Relaxed crystal structures

Y2Ag (I4/mmm), relaxed in r2SCAN:
{"group": "I4/mmm", "cell": {"a": 3.622, "c": 12.464}, "sites": [["Y", "4e", 0, 0, 0.3538], ["Ag", "2a", 0, 0, 0]]}

Y2Cd (I4/mmm), relaxed in r2SCAN:
{"group": "I4/mmm", "cell": {"a": 3.685, "c": 12.701}, "sites": [["Y", "4e", 0, 0, 0.3483], ["Cd", "2a", 0, 0, 0]]}
